Relaxed structures: Cmcm CrB(010) on R-3m Bi2Se3(0001)

9 cells of CrB(010) on 5 of Bi2Se3(0001), with [101] along [1-210]; the film is strained by +1.1% and −2.8% in the plane and +0.6% along its normal. The learned potential PET-MAD placed the film on the substrate, for up to three pairs of terminations. DFT then relaxed up to 6 Å on each side of the interface, with the rest of the substrate held and the rest of the film rigid, and the same atoms of each slab alone.

The interface (54 B, 30 Bi, 54 Cr and 45 Se atoms), relaxed in r2SCAN+rVV10:
183
Lattice="4.1476 0 0 -2.0738 17.9595 0 0 0 51.84" pbc="T T F"
Se 0.008 0.007 6.595
Se 2.082 3.599 6.595
Se 0.008 7.191 6.595
Se 2.082 10.782 6.595
Se 0.008 14.374 6.595
Bi 2.08 1.204 8.134
Bi 0.006 4.795 8.134
Bi 2.08 8.387 8.134
Bi 0.006 11.979 8.134
Bi 2.08 15.571 8.134
Se 0.005 2.398 10.071
Se 2.079 5.99 10.071
Se 0.005 9.582 10.071
Se 2.079 13.174 10.071
Se 0.005 16.766 10.071
Bi 0 0 11.99
Bi 2.074 3.592 11.99
Bi 0 7.184 11.99
Bi 2.074 10.776 11.99
Bi 0 14.368 11.99
Se 2.074 1.197 13.549
Se 0 4.789 13.549
Se 2.074 8.381 13.549
Se 0 11.973 13.549
Se 2.074 15.565 13.549
Se 0 2.395 16.295
Se 2.074 5.987 16.295
Se 0 9.578 16.295
Se 2.074 13.17 16.295
Se 0 16.762 16.295
Bi 0 0 17.854
Bi 2.074 3.592 17.854
Bi 0 7.184 17.854
Bi 2.074 10.776 17.854
Bi 0 14.368 17.854
Se 2.074 1.197 19.789
Se 0 4.789 19.789
Se 2.074 8.381 19.789
Se 0 11.973 19.789
Se 2.074 15.565 19.789
Bi 0 2.395 21.725
Bi 2.074 5.987 21.725
Bi 0 9.578 21.725
Bi 2.074 13.17 21.725
Bi 0 16.762 21.725
Se 0 0 23.284
Se 2.074 3.592 23.284
Se 0 7.184 23.284
Se 2.074 10.776 23.284
Se 0 14.368 23.284
Se 2.074 1.197 26.03
Se 0 4.789 26.03
Se 2.074 8.381 26.03
Se 0 11.973 26.03
Se 2.074 15.565 26.03
Bi 0 2.395 27.589
Bi 2.074 5.987 27.589
Bi 0 9.578 27.589
Bi 2.074 13.17 27.589
Bi 0 16.762 27.589
Se 2.042 3.603 29.45
Se -0.032 7.176 29.472
Se 2.018 10.837 29.455
Se -0.042 14.326 29.549
Se 2.085 17.843 29.702
Bi 2.397 8.567 31.194
Bi 2.637 1.713 31.289
Bi 2.168 15.392 31.417
Bi -0.364 11.457 31.574
Bi 0.101 4.38 32.893
Se 1.987 12.856 33.193
Se 0.041 16.366 33.167
Se 1.917 6.439 33.251
Se 0.887 1.42 33.802
Se 0.948 9.47 33.79
Cr 0.874 3.38 35.316
Cr 2.966 5.435 35.263
Cr 0.963 7.445 35.295
Cr 3.008 9.419 35.335
Cr 0.944 11.425 35.309
Cr 0.853 15.411 35.342
Cr -1.139 17.41 35.321
Cr 2.969 1.433 35.355
Cr -1.211 13.391 35.371
B 2.946 3.44 35.896
B 0.892 5.417 35.878
B 3.029 7.419 35.914
B -1.136 11.401 35.927
B 0.86 13.43 35.899
B -1.213 15.398 35.883
B 0.926 17.395 35.93
B 0.93 9.422 36.04
B 0.901 1.423 36.054
B -0.137 4.424 36.897
B 1.953 6.416 36.892
B 1.967 10.429 36.94
B -0.124 12.415 36.913
B 1.923 14.406 36.912
B -0.143 16.389 36.906
B 4.002 0.423 36.96
B 1.95 2.441 36.952
B -0.125 8.415 36.952
Cr 1.944 0.42 37.598
Cr -0.143 2.441 37.597
Cr 1.947 4.432 37.561
Cr -0.128 6.419 37.559
Cr 1.96 8.404 37.589
Cr -0.12 10.425 37.596
Cr 1.948 12.415 37.578
Cr -0.141 14.409 37.588
Cr 1.936 16.394 37.579
Cr 4.016 0.437 39.208
Cr 1.938 2.429 39.206
Cr -0.136 4.425 39.191
Cr 1.948 6.421 39.189
Cr -0.125 8.417 39.204
Cr 1.945 10.413 39.203
Cr -0.132 12.412 39.198
Cr 1.94 14.402 39.197
Cr -0.133 16.396 39.195
B 1.943 0.435 39.836
B -0.131 2.43 39.836
B 1.943 4.426 39.836
B -0.131 6.421 39.836
B 1.943 8.417 39.836
B -0.131 10.412 39.836
B 1.943 12.408 39.836
B -0.131 14.403 39.836
B 1.943 16.398 39.836
B 2.979 1.433 40.852
B 0.905 3.428 40.852
B 2.979 5.424 40.852
B 0.905 7.419 40.852
B 2.979 9.415 40.852
B 0.905 11.41 40.852
B -1.169 13.406 40.852
B 0.905 15.401 40.852
B -1.169 17.397 40.852
Cr 0.907 1.433 41.484
Cr 2.98 3.429 41.484
Cr 0.907 5.424 41.484
Cr 2.98 7.42 41.484
Cr 0.907 9.415 41.484
Cr -1.167 11.411 41.484
Cr 0.907 13.406 41.484
Cr -1.167 15.402 41.484
Cr 0.907 17.397 41.484
Cr 2.98 1.434 43.087
Cr 0.906 3.429 43.087
Cr 2.98 5.425 43.087
Cr 0.906 7.42 43.087
Cr 2.98 9.416 43.087
Cr 0.906 11.411 43.087
Cr -1.168 13.407 43.087
Cr 0.906 15.402 43.087
Cr -1.167 17.398 43.087
B 0.906 1.433 43.745
B 2.98 3.428 43.745
B 0.906 5.423 43.745
B 2.98 7.419 43.745
B 0.906 9.415 43.745
B -1.167 11.41 43.745
B 0.906 13.405 43.745
B -1.167 15.401 43.745
B 0.906 17.396 43.745
B 4.019 0.434 44.825
B 1.945 2.429 44.825
B -0.129 4.425 44.825
B 1.945 6.42 44.825
B -0.129 8.416 44.825
B 1.945 10.411 44.825
B -0.129 12.407 44.825
B 1.945 14.402 44.825
B -0.129 16.398 44.825
Cr 1.944 0.434 45.271
Cr -0.129 2.43 45.271
Cr 1.945 4.425 45.271
Cr -0.129 6.421 45.271
Cr 1.944 8.416 45.271
Cr -0.129 10.412 45.271
Cr 1.945 12.407 45.271
Cr -0.129 14.403 45.271
Cr 1.944 16.398 45.271

The strained slab of Cmcm CrB(010) alone (54 B and 54 Cr atoms), relaxed in r2SCAN+rVV10:
108
Lattice="4.1476 0 0 -2.0738 17.9595 0 0 0 23.04" pbc="T T F"
Cr 2.965 1.423 6.593
Cr 0.891 3.419 6.593
Cr 2.965 5.415 6.593
Cr 0.891 7.41 6.593
Cr 2.965 9.405 6.593
Cr 0.891 11.401 6.593
Cr -1.183 13.397 6.593
Cr 0.891 15.392 6.593
Cr -1.183 17.387 6.593
B 0.891 1.424 7.031
B 2.965 3.419 7.031
B 0.891 5.415 7.031
B 2.964 7.41 7.031
B 0.891 9.405 7.032
B -1.183 11.401 7.031
B 0.891 13.396 7.031
B -1.183 15.392 7.031
B 0.891 17.387 7.031
B 4.001 0.426 8.093
B 1.928 2.421 8.092
B -0.146 4.417 8.092
B 1.928 6.412 8.092
B -0.146 8.408 8.093
B 1.928 10.403 8.093
B -0.146 12.399 8.092
B 1.928 14.394 8.092
B -0.146 16.39 8.093
Cr 1.928 0.426 8.769
Cr -0.146 2.421 8.769
Cr 1.928 4.417 8.769
Cr -0.146 6.412 8.769
Cr 1.928 8.408 8.77
Cr -0.146 10.403 8.769
Cr 1.928 12.399 8.769
Cr -0.146 14.394 8.769
Cr 1.928 16.39 8.769
Cr 4.001 0.426 10.374
Cr 1.928 2.421 10.374
Cr -0.146 4.417 10.374
Cr 1.928 6.412 10.374
Cr -0.146 8.408 10.374
Cr 1.928 10.403 10.374
Cr -0.146 12.399 10.374
Cr 1.928 14.394 10.374
Cr -0.146 16.39 10.374
B 1.928 0.425 11.014
B -0.146 2.421 11.014
B 1.928 4.417 11.014
B -0.146 6.412 11.014
B 1.928 8.408 11.014
B -0.146 10.403 11.014
B 1.928 12.398 11.014
B -0.146 14.394 11.014
B 1.928 16.389 11.014
B 2.964 1.424 12.03
B 0.89 3.419 12.03
B 2.964 5.415 12.03
B 0.89 7.41 12.03
B 2.964 9.406 12.03
B 0.89 11.401 12.03
B -1.184 13.397 12.03
B 0.89 15.392 12.03
B -1.184 17.388 12.03
Cr 0.891 1.424 12.662
Cr 2.965 3.42 12.662
Cr 0.891 5.415 12.662
Cr 2.965 7.41 12.662
Cr 0.891 9.406 12.662
Cr -1.182 11.401 12.662
Cr 0.891 13.397 12.662
Cr -1.182 15.393 12.662
Cr 0.891 17.388 12.662
Cr 2.965 1.425 14.265
Cr 0.891 3.42 14.265
Cr 2.965 5.416 14.265
Cr 0.891 7.411 14.265
Cr 2.965 9.407 14.265
Cr 0.891 11.402 14.265
Cr -1.183 13.398 14.265
Cr 0.891 15.393 14.265
Cr -1.183 17.389 14.265
B 0.891 1.423 14.922
B 2.965 3.419 14.922
B 0.891 5.414 14.922
B 2.965 7.41 14.922
B 0.891 9.405 14.922
B -1.183 11.401 14.922
B 0.891 13.396 14.922
B -1.183 15.392 14.922
B 0.891 17.387 14.922
B 4.003 0.425 16.003
B 1.93 2.42 16.003
B -0.144 4.416 16.003
B 1.93 6.411 16.003
B -0.144 8.407 16.003
B 1.93 10.402 16.003
B -0.144 12.397 16.003
B 1.93 14.393 16.003
B -0.144 16.389 16.003
Cr 1.929 0.425 16.449
Cr -0.145 2.421 16.449
Cr 1.929 4.416 16.449
Cr -0.144 6.412 16.449
Cr 1.929 8.407 16.449
Cr -0.144 10.403 16.449
Cr 1.929 12.398 16.449
Cr -0.144 14.394 16.449
Cr 1.929 16.389 16.449
